Relaxed structures from a DFT study of a vacancy of In next to interstitial H in InGaAs2 (P-4m2); In and Ga in alternate (001) planes (the real alloy is mostly random)

They can include metastable forms, forms that only their symmetry keeps from distorting, and reference structures, such as a clean host or a free molecule. Many lattices were held, and may come from another functional. Learned potentials proposed many of the starting structures, and made any amorphous part.

A supercell with the defect (108 As, 54 Ga, 1 H and 53 In atoms, charge -2), relaxed in r2SCAN:
216
Lattice="12.459 -12.459 0 12.459 12.459 0 0 0 17.7673" pbc="T T T"
As 12.457 -10.384 1.6
As 8.309 -6.239 1.598
As 12.457 -6.228 1.608
As 16.613 -6.23 1.6
As 4.153 -2.073 1.605
As 8.305 -2.076 1.605
As 12.458 -2.076 1.608
As 16.613 -2.075 1.603
As 20.767 -2.07 1.604
As 4.153 2.078 1.604
As 8.305 2.079 1.607
As 12.458 2.079 1.609
As 16.613 2.079 1.604
As 20.768 2.076 1.603
As 8.308 6.241 1.601
As 12.458 6.23 1.613
As 16.613 6.232 1.604
As 12.457 10.388 1.602
Ga 14.53 -10.382 2.954
Ga 10.38 -6.234 2.961
Ga 14.536 -6.231 2.958
Ga 18.69 -6.225 2.956
Ga 6.226 -2.081 2.959
Ga 10.38 -2.081 2.962
Ga 14.538 -2.08 2.96
Ga 18.692 -2.079 2.958
Ga 6.225 2.077 2.959
Ga 10.38 2.076 2.964
Ga 14.538 2.076 2.962
Ga 18.693 2.075 2.958
Ga 22.845 2.07 2.96
Ga 10.38 6.229 2.965
Ga 14.536 6.227 2.962
Ga 18.692 6.221 2.956
Ga 10.386 10.384 2.962
Ga 14.531 10.378 2.955
As 10.38 -8.308 4.316
As 14.531 -8.305 4.316
As 6.235 -4.16 4.314
As 10.38 -4.155 4.32
As 14.536 -4.154 4.319
As 18.691 -4.153 4.32
As 2.074 -0.001 4.31
As 6.229 -0.002 4.316
As 10.381 -0.002 4.318
As 14.536 -0.002 4.317
As 18.69 -0.001 4.313
As 22.843 -0.001 4.327
As 6.236 4.157 4.314
As 10.38 4.151 4.324
As 14.537 4.151 4.322
As 18.692 4.15 4.32
As 10.38 8.305 4.319
As 14.53 8.303 4.318
In 12.454 -8.314 5.932
In 16.613 -8.294 5.918
In 4.154 -4.156 5.919
In 8.305 -4.157 5.936
In 12.459 -4.157 5.931
In 16.614 -4.151 5.932
In 20.767 -4.135 5.939
In 0.01 0.004 5.939
In 4.146 0.003 5.921
In 8.303 0.004 5.93
In 12.459 0.004 5.929
In 16.616 0.004 5.926
In 20.76 0.003 5.937
In 20.768 4.143 5.938
In 8.304 4.165 5.939
In 12.459 4.166 5.934
In 16.615 4.158 5.934
In 12.454 8.324 5.936
As 12.428 -10.378 7.539
As 8.31 -6.233 7.541
As 12.457 -6.231 7.537
As 16.607 -6.228 7.541
As 4.15 -2.079 7.527
As 8.301 -2.073 7.538
As 12.457 -2.075 7.536
As 16.611 -2.071 7.537
As 20.773 -2.067 7.545
As 4.152 2.087 7.525
As 8.3 2.08 7.54
As 12.456 2.082 7.536
As 16.612 2.078 7.538
As 20.772 2.074 7.544
As 8.311 6.242 7.543
As 12.456 6.241 7.539
As 16.607 6.236 7.541
As 12.428 10.39 7.542
Ga 14.518 -10.344 8.859
Ga 10.386 -6.267 8.91
Ga 14.527 -6.245 8.902
Ga 18.689 -6.222 8.892
Ga 6.22 -2.08 8.894
Ga 10.38 -2.085 8.894
Ga 14.536 -2.079 8.891
Ga 18.698 -2.064 8.887
Ga 6.22 2.077 8.895
Ga 10.38 2.083 8.895
Ga 14.536 2.077 8.892
Ga 18.698 2.061 8.887
Ga 14.527 6.245 8.904
Ga 18.689 6.22 8.892
Ga 10.386 6.268 8.914
Ga 14.516 10.346 8.861
Ga 22.823 -1.952 8.975
Ga 22.823 1.956 8.97
As 10.411 -8.343 10.244
As 6.223 -4.158 10.245
As 10.382 -4.165 10.241
As 14.536 -4.156 10.243
As 18.699 -4.146 10.245
As 2.151 0.002 10.169
As 10.383 -0.001 10.245
As 14.553 -0.001 10.247
As 18.699 4.145 10.244
As 6.224 4.157 10.245
As 10.382 4.166 10.243
As 14.535 4.156 10.244
As 10.412 8.347 10.248
As 14.493 -8.307 10.265
As 6.199 -0.001 10.254
As 18.748 -0.001 10.257
As 14.493 8.309 10.267
As 23.165 0.007 10.409
H 0.877 0.009 10.985
In 8.334 -8.335 11.845
In 16.591 -8.322 11.841
In 16.621 -4.154 11.848
In 4.133 -4.13 11.843
In 20.792 -4.119 11.848
In 8.294 0.003 11.845
In 16.656 0.003 11.838
In 20.937 0.002 11.771
In 16.621 4.16 11.848
In 12.437 -8.476 11.948
In 8.305 -4.161 11.852
In 12.458 -4.186 11.854
In 4.137 0.003 11.91
In 12.47 0.002 11.851
In 8.304 4.167 11.853
In 12.458 4.19 11.856
In 12.438 8.48 11.954
As 12.459 -10.728 13.264
As 12.465 10.726 13.283
As 12.458 -6.277 13.436
As 12.461 -2.088 13.447
As 20.807 -2.044 13.45
As 20.804 2.049 13.447
As 12.461 2.091 13.448
As 12.458 6.279 13.44
As 8.311 -6.242 13.45
As 16.606 -6.236 13.451
As 4.108 -2.086 13.488
As 8.296 -2.076 13.454
As 16.626 -2.072 13.453
As 4.109 2.092 13.487
As 8.297 2.081 13.455
As 16.625 2.078 13.453
As 8.311 6.247 13.452
As 16.606 6.241 13.452
Ga 10.507 -10.405 14.72
Ga 14.384 -10.395 14.744
Ga 10.509 10.391 14.727
Ga 10.395 -6.249 14.805
Ga 14.521 -6.246 14.805
Ga 6.206 -2.081 14.8
Ga 10.381 -2.083 14.802
Ga 14.543 -2.082 14.8
Ga 18.729 -2.071 14.782
Ga 6.206 2.076 14.8
Ga 10.381 2.076 14.803
Ga 14.543 2.074 14.8
Ga 18.727 2.066 14.782
Ga 6.231 6.23 14.798
Ga 10.395 6.24 14.808
Ga 14.521 6.238 14.807
Ga 18.69 6.223 14.797
Ga 14.387 10.379 14.753
As 10.395 -8.334 16.133
As 14.524 -8.324 16.145
As 2.073 -0.003 16.143
As 22.845 -0.003 16.136
As 10.395 8.324 16.141
As 6.227 -4.158 16.158
As 10.383 -4.16 16.154
As 14.537 -4.158 16.154
As 18.698 -4.148 16.151
As 6.219 -0.001 16.159
As 10.382 -0.003 16.157
As 14.538 -0.003 16.156
As 18.7 -0.001 16.155
As 18.697 4.144 16.15
As 6.227 4.154 16.158
As 10.383 4.153 16.157
As 14.537 4.151 16.155
As 14.526 8.312 16.154
In 12.456 -12.458 17.739
In 8.328 -8.315 17.744
In 20.793 0.002 17.747
In 8.326 8.318 17.748
In 12.455 -8.302 17.754
In 16.594 -8.309 17.75
In 8.305 -4.157 17.761
In 12.46 -4.154 17.761
In 16.62 -4.152 17.754
In 4.125 0.002 17.752
In 8.299 0.002 17.759
In 12.461 0.002 17.764
In 16.625 0.002 17.756
In 8.304 4.16 17.763
In 12.461 4.157 17.764
In 16.621 4.156 17.756
In 12.455 8.304 17.76
In 16.598 8.312 17.755
